Computed properties of Ti4Mn3Rh (P4/mmm)

The starting structure is a guess, made by putting other elements into another crystal's structure, and relaxing or resizing it with learned potentials.

r2SCAN: meta-GGA DFT (VASP), gave the structure
PBEsol: plane-wave DFT (VASP), relaxed for itself
MACE-MPA-0: machine-learned potential, relaxed for itself

Computing times, on virtual CPUs of a shared Intel Xeon server
Method | k-points | One run
r2SCAN (VASP) | 12×12×3 | not given
r2SCAN (GPAW) | 12×12×3 | 4.1 min on 8 CPUs
PBEsol (VASP) | 12×12×3 | not given
r2SCAN-L (VASP) | 12×12×3 | not given
rSCAN (VASP) | 12×12×3 | not given
MACE-MPA-0 | n/a | under 1 s on 1 CPU
One run is the wall time to compute the 8-atom cell from scratch, at fixed geometry with those k-points, plus any analysis of its bands, orbitals and charges, which differs between methods.

The properties listed below are for a state with no moment on Mn. The formation energy's elemental references include antiferromagnetic fcc Mn. The density of states is a broadened average over interpolated bands, and can be 20% or more from the value at the Fermi level itself.

The crystal is tetragonal (P4/mmm). Its primitive cell in POSCAR format:
Ti4Mn3Rh
1.0
2.1119 0 2.1119
2.1119 0 -2.1119
0 12.0344 0
Ti Mn Rh
4 3 1
Direct
0 0 0.1226
0 0 0.8774
0 0 0.3634
0 0 0.6366
0.5 0.5 0
0.5 0.5 0.248
0.5 0.5 0.752
0.5 0.5 0.5

Formation energy (eV/atom): r2SCAN gives −0.321, PBEsol gives −0.468, MACE-MPA-0 gives −0.462
Volume per atom (Å³): r2SCAN gives 13.42, PBEsol gives 13.07, MACE-MPA-0 gives 13.61
Bulk modulus (GPa): MACE-MPA-0 gives 172
Density of states at E_F (states/eV per atom): r2SCAN gives 0.81, PBEsol gives 0.83

It has no band gap in r2SCAN, and the states at the Fermi level are mainly Mn d.

At 0 K, MACE-MPA-0 finds no imaginary vibration in a supercell of 32 atoms.